Relaxed point defects in ZnMg8Se9 (P3m1)

Each is one defect in a periodic cell, named by the atoms that it adds and removes. Nearby atoms may have rearranged, and its site needn't be the most stable one. Unless it was free, the lattice is the bulk crystal's, which may come from another functional.

One Se vacancy (Mg32Se35Zn4, charge +2), loosely relaxed in r2SCAN+rVV10:
71
Lattice="-5.754 -9.9662 0 -11.508 0 0 0 0 -12.6352" pbc="T T T"
Se -15.474 -8.883 -12.606
Se -5.784 -5.626 -12.599
Se -13.424 -5.536 -12.622
Se -7.712 -2.194 -12.627
Se -11.565 -2.075 -12.623
Se -3.78 -2.15 -12.599
Mg -13.425 -7.749 -11.058
Mg -11.503 -4.424 -11.063
Mg -7.669 -4.408 -11.075
Mg -3.84 -4.427 -11.066
Zn -9.618 -1.085 -11.053
Mg -5.772 -1.116 -11.071
Mg -9.754 -7.651 -10.952
Zn -5.53 -7.658 -10.897
Zn -1.885 -1.349 -10.891
Se -9.528 -9.954 -9.578
Se -5.794 -9.936 -9.628
Se -7.645 -6.696 -9.587
Se -13.435 -9.956 -9.506
Se -13.414 -3.354 -9.454
Se -9.594 -3.303 -9.521
Se -5.739 -3.326 -9.478
Se -15.313 -6.631 -9.45
Se -11.529 -6.623 -9.421
Mg -9.565 -7.767 -7.866
Mg -5.768 -7.753 -7.882
Mg -7.668 -4.422 -7.897
Mg -9.58 -1.11 -7.923
Mg -5.757 -1.112 -7.894
Mg -1.924 -1.094 -7.881
Mg -13.426 -7.772 -7.843
Mg -11.485 -4.415 -7.845
Mg -3.859 -4.419 -7.836
Se -15.372 -8.866 -6.33
Se -11.491 -8.864 -6.325
Se -7.662 -8.863 -6.33
Se -9.577 -5.551 -6.331
Se -5.766 -5.559 -6.316
Se -13.43 -5.533 -6.303
Se -11.515 -2.189 -6.336
Se -7.681 -2.212 -6.346
Se -3.826 -2.199 -6.319
Mg -13.431 -9.951 -4.803
Mg -9.571 -9.96 -4.775
Mg -5.77 -9.962 -4.753
Mg -7.675 -6.668 -4.774
Mg -11.512 -6.644 -4.752
Mg -9.611 -3.335 -4.804
Mg -5.754 -3.328 -4.796
Mg -3.838 -6.648 -4.749
Mg -1.92 -3.317 -4.746
Se -13.441 -7.767 -3.151
Se -11.511 -4.421 -3.154
Se -7.681 -4.397 -3.208
Se -9.566 -1.134 -3.183
Se -5.79 -1.128 -3.206
Se -9.553 -7.781 -3.082
Se -5.801 -7.806 -3.051
Se -3.86 -4.426 -3.148
Se -1.903 -1.053 -3.066
Mg -7.662 -6.45 -1.676
Zn -11.27 -0.128 -1.718
Mg -3.999 -0.118 -1.678
Mg -11.524 -6.638 -1.577
Mg -3.834 -6.641 -1.563
Mg -9.6 -3.32 -1.572
Mg -5.767 -3.319 -1.575
Mg -1.925 -3.325 -1.563
Mg -7.678 -0.004 -1.573
Se -11.453 -8.855 -0.003
Se -9.568 -5.58 -0.007

One Se vacancy (Mg32Se35Zn4, charge -2), loosely relaxed in r2SCAN+rVV10:
71
Lattice="-5.754 -9.9662 0 -11.508 0 0 0 0 -12.6352" pbc="T T T"
Se -7.672 -2.213 -12.61
Se -3.771 -2.137 -12.625
Se -15.391 -8.882 -12.525
Se -11.479 -2.254 -12.544
Zn -1.669 -0.592 -11.367
Zn -6.176 -8.387 -11.3
Mg -7.63 -4.472 -11.102
Mg -3.795 -4.453 -11.054
Mg -11.518 -4.395 -11.056
Zn -9.646 -1.115 -11.083
Mg -5.71 -1.117 -11.079
Mg -13.507 -7.763 -11.049
Mg -9.666 -7.717 -11.027
Se -7.596 -6.764 -9.602
Se -9.504 -9.963 -9.538
Se -11.496 -6.642 -9.462
Se -9.507 -3.37 -9.485
Se -5.705 -3.341 -9.504
Se -7.589 -0.023 -9.478
Se -15.277 -6.632 -9.421
Se -13.393 -3.36 -9.437
Se -11.291 -0.117 -9.314
Mg -5.647 -7.8 -7.985
Mg -1.828 -1.149 -7.996
Mg -13.422 -7.758 -7.872
Mg -9.527 -7.789 -7.897
Mg -7.616 -4.456 -7.92
Mg -3.739 -4.469 -7.896
Mg -11.496 -4.409 -7.877
Mg -5.695 -1.113 -7.912
Mg -9.461 -1.157 -7.848
Se -5.72 -5.553 -6.371
Se -9.539 -5.545 -6.36
Se -7.593 -2.253 -6.354
Se -15.293 -8.871 -6.277
Se -11.478 -8.883 -6.334
Se -7.608 -8.889 -6.35
Se -11.472 -2.235 -6.272
Se -3.791 -2.226 -6.346
Se -13.382 -5.548 -6.245
Mg -7.618 -6.663 -4.809
Mg -11.499 -6.648 -4.775
Mg -5.697 -3.353 -4.77
Mg -9.553 -3.301 -4.753
Mg -3.786 -0.025 -4.798
Mg -15.336 -6.668 -4.744
Mg -13.395 -3.301 -4.729
Mg -7.677 -0.038 -4.744
Mg -11.487 -0.003 -4.567
Se -9.652 -7.718 -3.266
Se -5.757 -7.712 -3.192
Se -7.663 -4.409 -3.184
Se -3.818 -4.437 -3.151
Se -9.555 -1.139 -3.2
Se -5.782 -1.129 -3.176
Se -13.433 -7.775 -3.115
Se -11.496 -4.425 -3.131
Se -1.941 -1.082 -3.129
Mg -9.725 -9.959 -1.68
Mg -7.724 -6.546 -1.673
Mg -11.517 -6.638 -1.575
Mg -9.629 -3.226 -1.553
Mg -7.812 -0.024 -1.551
Mg -15.386 -6.719 -1.532
Mg -13.378 -3.259 -1.521
Mg -5.721 -3.344 -1.541
Zn -7.251 -9.069 -1
Se -11.47 -8.85 -0.009
Se -9.566 -5.59 -0.014
Se -5.771 -5.606 -0.003
Se -13.434 -5.545 -0.009

One Se vacancy (Mg32Se35Zn4, charge +1, atomic moments summing to 0.3 μB), loosely relaxed in r2SCAN+rVV10:
71
Lattice="-5.754 -9.9662 0 -11.508 0 0 0 0 -12.6352" pbc="T T T"
Se -15.464 -8.885 -12.624
Se -11.481 -8.852 -12.633
Se -5.781 -5.589 -12.607
Se -13.43 -5.537 -12.633
Se -7.71 -2.189 -12.615
Se -3.789 -2.161 -12.6
Se -11.554 -2.1 -12.625
Mg -13.428 -7.753 -11.068
Mg -11.502 -4.423 -11.074
Mg -7.673 -4.414 -11.076
Mg -3.844 -4.427 -11.073
Zn -9.624 -1.09 -11.063
Mg -5.763 -1.106 -11.07
Mg -9.625 -7.72 -11.044
Zn -5.656 -7.72 -10.992
Zn -1.904 -1.24 -10.962
Se -5.777 -9.956 -9.592
Se -13.436 -9.963 -9.502
Se -9.544 -9.959 -9.54
Se -7.65 -6.67 -9.547
Se -3.842 -6.652 -9.49
Se -11.494 -6.645 -9.467
Se -13.416 -3.322 -9.483
Se -9.587 -3.3 -9.512
Se -5.746 -3.318 -9.473
Mg -13.424 -7.762 -7.876
Mg -9.566 -7.762 -7.885
Mg -5.765 -7.755 -7.901
Mg -11.491 -4.426 -7.875
Mg -7.668 -4.425 -7.89
Mg -3.852 -4.426 -7.861
Mg -9.589 -1.105 -7.922
Mg -5.753 -1.108 -7.887
Mg -1.921 -1.097 -7.891
Se -15.362 -8.863 -6.329
Se -11.496 -8.862 -6.324
Se -7.663 -8.863 -6.329
Se -5.763 -5.552 -6.316
Se -13.431 -5.536 -6.317
Se -9.582 -5.544 -6.328
Se -11.513 -2.202 -6.328
Se -7.678 -2.211 -6.33
Se -3.828 -2.204 -6.313
Mg -13.422 -9.956 -4.776
Mg -9.571 -9.959 -4.758
Mg -5.766 -9.962 -4.75
Mg -7.673 -6.666 -4.758
Mg -3.845 -6.651 -4.752
Mg -11.513 -6.643 -4.757
Mg -9.599 -3.338 -4.775
Mg -5.76 -3.323 -4.766
Mg -1.919 -3.316 -4.749
Se -13.44 -7.759 -3.154
Se -11.518 -4.426 -3.157
Se -7.678 -4.439 -3.166
Se -3.85 -4.428 -3.151
Se -9.586 -1.122 -3.16
Se -5.751 -1.108 -3.161
Se -9.576 -7.765 -3.121
Se -5.787 -7.794 -3.086
Se -1.9 -1.066 -3.085
Zn -11.35 -0.088 -1.673
Mg -11.519 -6.639 -1.572
Mg -7.673 -6.596 -1.584
Mg -3.849 -6.643 -1.56
Mg -9.597 -3.323 -1.559
Mg -5.764 -3.32 -1.563
Mg -1.925 -3.316 -1.558
Mg -7.673 -0.001 -1.562
Mg -3.878 -0.029 -1.586
Se -9.588 -5.548 -0.004

One Se vacancy (Mg32Se35Zn4, charge -1, atomic moments summing to 0.5 μB), relaxed in r2SCAN+rVV10:
71
Lattice="-5.754 -9.9662 0 -11.508 0 0 0 0 -12.6352" pbc="T T T"
Se -11.476 -8.856 -12.633
Se -13.419 -5.544 -12.629
Se -11.479 -2.241 -12.565
Se -7.684 -2.201 -12.606
Se -3.765 -2.147 -12.604
Se -15.432 -8.869 -12.544
Zn -6.266 -8.358 -11.396
Zn -1.791 -0.709 -11.413
Mg -7.63 -4.459 -11.094
Zn -9.634 -1.122 -11.096
Mg -5.735 -1.12 -11.064
Mg -13.536 -7.757 -11.037
Mg -9.727 -7.692 -11
Mg -3.793 -4.467 -11.02
Mg -11.517 -4.378 -11.047
Se -7.598 -6.787 -9.658
Se -9.52 -9.959 -9.542
Se -9.521 -3.359 -9.481
Se -5.707 -3.338 -9.481
Se -7.624 -0.012 -9.48
Se -15.276 -6.624 -9.401
Se -11.508 -6.63 -9.442
Se -13.394 -3.348 -9.434
Se -11.389 -0.071 -9.443
Mg -5.665 -7.789 -8.006
Mg -1.85 -1.137 -7.996
Mg -9.537 -7.787 -7.891
Mg -13.421 -7.745 -7.861
Mg -3.731 -4.466 -7.873
Mg -11.499 -4.412 -7.87
Mg -7.613 -4.432 -7.903
Mg -9.504 -1.134 -7.891
Mg -5.703 -1.111 -7.898
Se -9.531 -5.551 -6.351
Se -5.722 -5.56 -6.353
Se -7.606 -2.237 -6.358
Se -15.314 -8.872 -6.297
Se -11.474 -8.875 -6.312
Se -7.612 -8.881 -6.341
Se -11.476 -2.214 -6.289
Se -3.779 -2.216 -6.312
Se -13.365 -5.551 -6.24
Mg -7.619 -6.66 -4.787
Mg -9.543 -3.291 -4.769
Mg -5.709 -3.347 -4.778
Mg -7.681 -0.041 -4.755
Mg -3.788 -0.011 -4.775
Mg -15.312 -6.658 -4.75
Mg -11.47 -6.659 -4.747
Mg -13.381 -3.329 -4.737
Mg -11.47 -0.002 -4.611
Se -9.589 -7.755 -3.163
Se -7.661 -4.41 -3.188
Se -9.559 -1.134 -3.211
Se -5.778 -1.136 -3.177
Se -13.423 -7.771 -3.123
Se -5.756 -7.731 -3.148
Se -11.486 -4.429 -3.143
Se -3.812 -4.424 -3.149
Se -1.914 -1.037 -3.04
Mg -11.512 -6.636 -1.556
Mg -7.663 -6.521 -1.63
Mg -5.738 -3.346 -1.556
Mg -9.618 -3.235 -1.572
Mg -7.816 -0.021 -1.563
Mg -3.999 -0.049 -1.641
Mg -15.351 -6.688 -1.525
Mg -13.374 -3.299 -1.517
Zn -6.918 -9.254 -1.151
Se -9.554 -5.591 -0.013
Se -5.749 -5.569 -0.002

One Zn vacancy (Mg32Se36Zn3, charge -2), relaxed in r2SCAN+rVV10:
71
Lattice="-5.754 -9.9662 0 -11.508 0 0 0 0 -12.6352" pbc="T T T"
Se -7.709 -8.85 -12.55
Se -5.756 -5.566 -12.606
Se -7.705 -2.196 -12.601
Se -3.83 -2.21 -12.619
Se -15.343 -8.854 -12.539
Se -11.523 -2.237 -12.542
Zn -5.771 -7.856 -11.165
Zn -9.679 -1.062 -11.169
Zn -1.835 -1.047 -11.166
Mg -13.456 -7.767 -11.089
Mg -9.574 -7.759 -11.091
Mg -11.505 -4.405 -11.09
Mg -7.679 -4.43 -11.089
Mg -3.824 -4.434 -11.086
Mg -5.754 -1.096 -11.087
Se -11.496 -6.641 -9.487
Se -7.636 -6.64 -9.492
Se -3.832 -6.632 -9.474
Se -9.57 -3.309 -9.484
Se -5.746 -3.318 -9.51
Se -1.915 -3.307 -9.487
Se -11.487 -0.001 -9.531
Se -7.654 -0.006 -9.473
Se -3.819 -0.015 -9.49
Mg -13.437 -7.762 -7.878
Mg -9.556 -7.765 -7.883
Mg -5.735 -7.756 -7.918
Mg -11.497 -4.402 -7.881
Mg -7.662 -4.426 -7.908
Mg -3.825 -4.426 -7.907
Mg -9.578 -1.101 -7.92
Mg -5.744 -1.107 -7.905
Mg -1.9 -1.104 -7.92
Se -5.749 -5.513 -6.355
Se -7.648 -2.225 -6.353
Se -3.847 -2.224 -6.352
Se -15.352 -8.868 -6.323
Se -11.498 -8.864 -6.304
Se -7.648 -8.867 -6.327
Se -13.423 -5.531 -6.305
Se -9.576 -5.535 -6.31
Se -11.5 -2.194 -6.325
Mg -11.505 -6.643 -4.752
Mg -7.625 -6.643 -4.745
Mg -3.884 -6.646 -4.743
Mg -9.564 -3.284 -4.746
Mg -5.754 -3.32 -4.735
Mg -1.94 -3.282 -4.743
Mg -7.697 -0.042 -4.743
Mg -3.812 -0.041 -4.743
Mg -0.008 -0.002 -4.487
Se -13.436 -7.757 -3.158
Se -9.592 -7.758 -3.162
Se -5.762 -7.709 -3.18
Se -11.513 -4.425 -3.161
Se -9.559 -1.134 -3.182
Se -1.963 -1.131 -3.18
Se -7.677 -4.432 -3.142
Se -3.842 -4.435 -3.145
Se -5.764 -1.105 -3.143
Mg -7.633 -6.713 -1.559
Mg -3.881 -6.712 -1.559
Mg -11.509 -6.644 -1.563
Mg -9.634 -3.252 -1.558
Mg -5.759 -3.323 -1.554
Mg -1.89 -3.256 -1.558
Mg -7.761 -0.002 -1.558
Mg -3.766 -0.009 -1.558
Se -11.516 -8.869 -0.024
Se -13.434 -5.536 -0.022
Se -9.582 -5.529 -0.023

One Zn vacancy (Mg32Se36Zn3, charge -1, atomic moments summing to 0.7 μB), relaxed in r2SCAN+rVV10:
71
Lattice="-5.754 -9.9662 0 -11.508 0 0 0 0 -12.6352" pbc="T T T"
Se -7.703 -8.852 -12.555
Se -5.752 -5.571 -12.604
Se -7.705 -2.196 -12.598
Se -3.83 -2.213 -12.621
Se -15.346 -8.854 -12.534
Se -11.525 -2.23 -12.547
Zn -5.766 -7.85 -11.153
Zn -9.668 -1.065 -11.156
Zn -1.829 -1.041 -11.157
Mg -13.445 -7.768 -11.074
Mg -9.565 -7.756 -11.085
Mg -11.491 -4.404 -11.085
Mg -7.671 -4.432 -11.083
Mg -3.815 -4.436 -11.077
Mg -5.747 -1.096 -11.079
Se -15.323 -6.631 -9.469
Se -11.484 -6.641 -9.485
Se -7.623 -6.639 -9.492
Se -13.409 -3.306 -9.489
Se -9.559 -3.308 -9.484
Se -5.73 -3.321 -9.503
Se -11.473 0.001 -9.531
Se -7.639 -0.002 -9.468
Se -3.808 -0.015 -9.49
Mg -13.428 -7.757 -7.881
Mg -9.553 -7.758 -7.888
Mg -5.726 -7.747 -7.924
Mg -11.491 -4.404 -7.885
Mg -7.653 -4.422 -7.905
Mg -3.814 -4.423 -7.905
Mg -9.564 -1.1 -7.925
Mg -5.734 -1.104 -7.903
Mg -1.894 -1.103 -7.926
Se -7.643 -2.221 -6.351
Se -15.352 -8.868 -6.33
Se -11.498 -8.857 -6.31
Se -7.645 -8.865 -6.33
Se -13.419 -5.532 -6.31
Se -9.575 -5.531 -6.311
Se -5.743 -5.512 -6.349
Se -11.496 -2.191 -6.328
Se -3.84 -2.22 -6.337
Mg -3.88 -6.655 -4.763
Mg -11.51 -6.642 -4.759
Mg -7.637 -6.638 -4.757
Mg -9.563 -3.286 -4.757
Mg -5.764 -3.321 -4.752
Mg -1.928 -3.302 -4.764
Mg -7.704 -0.038 -4.761
Mg -3.827 -0.019 -4.762
Mg -0.012 -0.003 -4.537
Se -13.458 -7.765 -3.16
Se -9.614 -7.761 -3.159
Se -5.786 -7.709 -3.178
Se -11.532 -4.426 -3.161
Se -9.579 -1.141 -3.183
Se -2.003 -1.146 -3.171
Se -7.688 -4.431 -3.141
Se -3.874 -4.437 -3.147
Se -5.785 -1.119 -3.144
Mg -7.647 -6.704 -1.551
Mg -11.517 -6.644 -1.556
Mg -9.636 -3.259 -1.553
Mg -7.768 -0.002 -1.551
Mg -3.882 -6.719 -1.548
Mg -5.774 -3.325 -1.543
Mg -1.893 -3.272 -1.541
Mg -3.788 0 -1.541
Se -11.518 -8.866 -0.021
Se -13.432 -5.54 -0.017
Se -9.58 -5.529 -0.025

One interstitial Se atom (Mg32Se37Zn4, charge -2), loosely relaxed in r2SCAN+rVV10:
73
Lattice="-5.754 -9.9662 0 -11.508 0 0 0 0 -12.6352" pbc="T T T"
Se -5.751 -5.575 -12.604
Se -7.703 -2.196 -12.602
Se -3.836 -2.217 -12.618
Se -17.233 -9.938 -11.755
Mg -13.391 -7.733 -11.114
Mg -9.593 -7.749 -11.127
Mg -11.504 -4.445 -11.121
Mg -7.694 -4.44 -11.111
Mg -3.805 -4.444 -11.114
Mg -5.749 -1.075 -11.113
Zn -5.715 -7.641 -10.984
Zn -1.97 -1.151 -11.022
Zn -9.489 -1.121 -10.982
Se -7.635 -6.656 -9.503
Se -3.843 -6.652 -9.49
Se -11.488 -6.638 -9.498
Se -9.581 -3.287 -9.495
Se -5.749 -3.319 -9.476
Se -1.913 -3.287 -9.503
Se -7.684 -0.008 -9.485
Se -3.802 -0.017 -9.506
Se -17.259 -9.964 -8.835
Mg -13.451 -7.77 -7.893
Mg -9.546 -7.775 -7.905
Mg -11.501 -4.383 -7.902
Mg -7.671 -4.426 -7.918
Mg -3.836 -4.421 -7.916
Mg -5.747 -1.11 -7.915
Mg -5.753 -7.719 -7.797
Mg -9.561 -1.124 -7.8
Mg -1.943 -1.122 -7.807
Se -11.505 -8.881 -6.381
Se -13.444 -5.523 -6.383
Se -9.569 -5.526 -6.382
Se -5.756 -5.53 -6.302
Se -7.671 -2.216 -6.295
Se -3.844 -2.218 -6.31
Se -15.286 -8.823 -6.212
Se -7.736 -8.823 -6.21
Se -11.509 -2.287 -6.209
Mg -11.511 -6.643 -4.824
Mg -13.431 -9.928 -4.733
Mg -9.598 -9.929 -4.736
Mg -15.316 -6.66 -4.733
Mg -7.715 -6.662 -4.729
Mg -13.399 -3.344 -4.734
Mg -9.626 -3.344 -4.726
Mg -5.764 -3.325 -4.748
Mg -0.012 -0.002 -4.724
Se -13.362 -7.708 -3.255
Se -9.674 -7.712 -3.257
Se -11.514 -4.517 -3.252
Se -7.67 -4.424 -3.151
Se -3.864 -4.426 -3.163
Se -5.769 -1.128 -3.162
Se -1.936 -1.115 -3.153
Se -5.764 -7.763 -3.128
Se -9.614 -1.101 -3.12
Mg -13.381 -9.957 -1.587
Zn -5.768 -9.962 -1.581
Mg -15.311 -6.612 -1.589
Mg -11.507 -6.644 -1.566
Mg -7.705 -6.624 -1.583
Mg -9.6 -3.357 -1.576
Mg -1.946 -3.367 -1.595
Mg -3.894 -0.013 -1.598
Mg -5.768 -3.327 -1.497
Se -8.064 -8.676 -0.248
Se -14.945 -8.628 -0.211
Se -11.549 -2.646 -0.219
Se -11.504 -8.866 -0.001
Se -13.43 -5.533 -0.001
Se -9.574 -5.529 -0.005

One interstitial Se atom (Mg32Se37Zn4, charge -1, atomic moments summing to 0.6 μB), relaxed in r2SCAN+rVV10:
73
Lattice="-5.754 -9.9662 0 -11.508 0 0 0 0 -12.6352" pbc="T T T"
Se -5.768 -5.61 -12.612
Se -9.594 -5.541 -12.632
Se -7.745 -2.189 -12.611
Se -16.574 -9.563 -11.995
Mg -9.604 -7.792 -11.101
Mg -11.546 -4.43 -11.099
Mg -7.687 -4.437 -11.115
Mg -3.799 -4.406 -11.111
Mg -5.715 -1.087 -11.108
Mg -13.275 -7.667 -10.994
Zn -1.574 -0.926 -11.03
Zn -5.732 -7.483 -10.879
Zn -9.367 -1.22 -10.876
Se -13.42 -9.949 -9.47
Se -7.668 -6.663 -9.502
Se -15.32 -6.647 -9.473
Se -9.601 -3.315 -9.496
Se -5.774 -3.334 -9.493
Se -1.937 -3.296 -9.493
Se -3.824 -0.031 -9.492
Se -11.462 -6.62 -9.444
Se -0.102 -0.064 -9.054
Mg -9.58 -7.826 -7.88
Mg -11.563 -4.384 -7.88
Mg -7.662 -4.424 -7.893
Mg -3.845 -4.412 -7.912
Mg -5.745 -1.12 -7.911
Mg -13.443 -7.763 -7.846
Mg -5.793 -7.776 -7.823
Mg -2.01 -1.161 -7.82
Mg -9.627 -1.132 -7.819
Se -11.526 -8.884 -6.359
Se -13.457 -5.535 -6.363
Se -9.588 -5.537 -6.375
Se -15.354 -8.863 -6.278
Se -5.772 -5.556 -6.319
Se -7.699 -2.22 -6.314
Se -3.884 -2.241 -6.288
Se -7.725 -8.846 -6.231
Se -11.522 -2.268 -6.228
Mg -13.455 -9.95 -4.768
Mg -9.627 -9.936 -4.753
Mg -15.35 -6.669 -4.771
Mg -11.505 -6.637 -4.799
Mg -13.421 -3.363 -4.751
Mg -5.829 -3.363 -4.763
Mg -7.711 -6.66 -4.715
Mg -9.624 -3.344 -4.712
Mg -0.028 -0.012 -4.717
Se -13.383 -7.717 -3.29
Se -9.647 -7.748 -3.189
Se -11.532 -4.474 -3.184
Se -3.887 -4.422 -3.214
Se -5.779 -1.148 -3.213
Se -1.986 -1.144 -3.182
Se -5.774 -7.786 -3.117
Se -7.707 -4.447 -3.121
Se -9.635 -1.097 -3.109
Mg -3.873 -6.512 -1.669
Mg -7.578 -0.093 -1.66
Zn -0.195 -0.116 -1.652
Mg -11.533 -6.659 -1.574
Mg -2.006 -3.35 -1.561
Mg -3.908 -0.062 -1.565
Mg -7.716 -6.735 -1.526
Mg -9.684 -3.316 -1.524
Mg -5.8 -3.344 -1.541
Se -14.671 -8.461 -0.28
Se -7.953 -8.902 -0.089
Se -11.68 -2.438 -0.077
Se -11.466 -8.865 -0.017
Se -13.408 -5.499 -0.018
Se -3.952 -2.281 -0.04

One interstitial Mg atom (Mg33Se36Zn4, charge +2), loosely relaxed in r2SCAN+rVV10:
73
Lattice="-5.754 -9.9662 0 -11.508 0 0 0 0 -12.6352" pbc="T T T"
Se -11.412 -8.851 -12.633
Zn -2.414 -0.73 -11.303
Mg -11.42 -4.695 -11.181
Mg -9.268 -0.944 -11.205
Mg -13.364 -7.729 -11.087
Mg -9.517 -7.691 -11.085
Zn -5.651 -7.655 -11.107
Mg -7.582 -4.421 -11.121
Mg -3.808 -4.443 -11.103
Mg -5.718 -1.101 -11.079
Zn -11.66 -2.048 -10.361
Se -9.578 -3.256 -9.568
Se -17.151 -9.861 -9.488
Se -13.343 -9.941 -9.481
Se -9.526 -9.933 -9.474
Se -15.294 -6.613 -9.49
Se -11.435 -6.648 -9.469
Se -7.591 -6.609 -9.512
Se -13.383 -3.365 -9.467
Se -5.704 -3.302 -9.48
Mg -13.382 -7.73 -7.868
Mg -9.504 -7.692 -7.861
Mg -5.722 -1.117 -7.856
Mg -1.895 -1.052 -7.862
Mg -9.495 -1.031 -7.855
Mg -5.698 -7.65 -7.843
Mg -11.463 -4.459 -7.849
Mg -7.582 -4.42 -7.849
Mg -3.86 -4.444 -7.818
Se -11.442 -8.84 -6.354
Se -11.456 -2.178 -6.377
Se -15.298 -8.819 -6.316
Se -7.608 -8.822 -6.336
Se -13.393 -5.517 -6.328
Se -9.531 -5.497 -6.347
Se -5.713 -5.517 -6.284
Se -7.638 -2.191 -6.329
Se -3.783 -2.197 -6.338
Mg -17.212 -9.949 -4.755
Mg -13.376 -9.925 -4.769
Mg -9.534 -9.939 -4.781
Mg -11.46 -6.627 -4.774
Mg -7.645 -6.637 -4.763
Mg -13.362 -3.289 -4.772
Mg -9.566 -3.284 -4.771
Mg -5.7 -3.277 -4.772
Mg -15.28 -6.632 -4.745
Se -13.367 -7.732 -3.173
Se -9.538 -7.734 -3.178
Se -11.455 -4.407 -3.179
Se -7.623 -4.404 -3.195
Se -3.791 -4.405 -3.164
Se -5.706 -1.083 -3.194
Se -1.851 -1.076 -3.152
Se -5.713 -7.742 -3.149
Se -9.557 -1.077 -3.134
Zn -17.186 -9.903 -1.671
Mg -13.353 -9.926 -1.599
Mg -9.548 -9.938 -1.635
Mg -15.29 -6.629 -1.6
Mg -11.453 -6.642 -1.606
Mg -7.608 -6.595 -1.633
Mg -13.367 -3.314 -1.605
Mg -9.491 -3.327 -1.608
Mg -5.721 -3.313 -1.64
Se -11.402 -2.164 -0.091
Se -15.311 -8.802 -0.01
Se -7.5 -8.836 -0.032
Se -13.376 -5.527 -0.029
Se -9.492 -5.545 -0.05
Se -5.692 -5.539 -0.017
Se -7.571 -2.204 -0.04
Se -3.755 -2.211 -0.009

One interstitial Zn atom (Mg32Se36Zn5, charge +2), loosely relaxed in r2SCAN+rVV10:
73
Lattice="-5.754 -9.9662 0 -11.508 0 0 0 0 -12.6352" pbc="T T T"
Se -11.531 -8.804 -12.613
Se -7.735 -8.787 -12.633
Se -13.437 -5.497 -12.616
Se -9.591 -5.476 -12.621
Se -5.75 -5.505 -12.62
Se -7.666 -2.163 -12.629
Se -15.343 -8.853 -12.53
Zn -5.849 -9.957 -11.748
Mg -9.612 -7.67 -11.054
Mg -11.498 -4.37 -11.067
Mg -7.677 -4.368 -11.073
Mg -3.823 -4.385 -11.071
Mg -5.761 -1.036 -11.069
Mg -13.392 -7.669 -11.03
Zn -5.709 -7.254 -10.863
Zn -2.408 -1.291 -10.859
Zn -9.156 -1.157 -10.909
Se -9.608 -9.884 -9.453
Se -7.663 -6.562 -9.473
Se -5.734 -3.254 -9.477
Se -1.909 -3.264 -9.481
Se -9.569 -3.225 -9.503
Se -13.373 -9.884 -9.428
Se -5.744 -9.886 -9.37
Se -11.486 -6.559 -9.445
Se -3.802 -6.559 -9.44
Mg -7.635 -4.335 -7.857
Mg -13.398 -7.67 -7.816
Mg -9.588 -7.663 -7.823
Mg -5.75 -7.653 -7.833
Mg -11.483 -4.361 -7.839
Mg -3.856 -4.342 -7.84
Mg -9.556 -1.052 -7.85
Mg -5.742 -1.085 -7.832
Mg -1.914 -1.041 -7.84
Se -15.334 -8.789 -6.31
Se -11.499 -8.795 -6.305
Se -7.674 -8.78 -6.306
Se -13.422 -5.464 -6.313
Se -9.571 -5.457 -6.322
Se -5.748 -5.478 -6.285
Se -11.494 -2.157 -6.315
Se -7.671 -2.149 -6.288
Se -3.817 -2.145 -6.295
Mg -5.751 -9.904 -4.833
Mg -13.419 -9.883 -4.743
Mg -9.599 -9.879 -4.744
Mg -11.506 -6.578 -4.734
Mg -7.685 -6.588 -4.734
Mg -3.819 -6.589 -4.737
Mg -9.6 -3.277 -4.742
Mg -5.749 -3.257 -4.745
Mg -1.899 -3.281 -4.747
Se -11.513 -4.376 -3.151
Se -1.945 -1.061 -3.163
Se -13.442 -7.702 -3.129
Se -9.599 -7.692 -3.143
Se -5.756 -7.727 -3.105
Se -7.673 -4.378 -3.131
Se -3.847 -4.376 -3.133
Se -9.587 -1.056 -3.142
Se -5.758 -1.052 -3.139
Zn -0.03 -0.022 -1.953
Mg -13.425 -9.917 -1.561
Mg -9.612 -9.908 -1.566
Mg -11.511 -6.589 -1.551
Mg -7.677 -6.588 -1.558
Mg -3.835 -6.596 -1.554
Mg -9.581 -3.274 -1.563
Mg -5.763 -3.272 -1.609
Mg -1.932 -3.287 -1.57
Se -11.524 -2.191 -0.048
Se -3.84 -2.16 -0.001
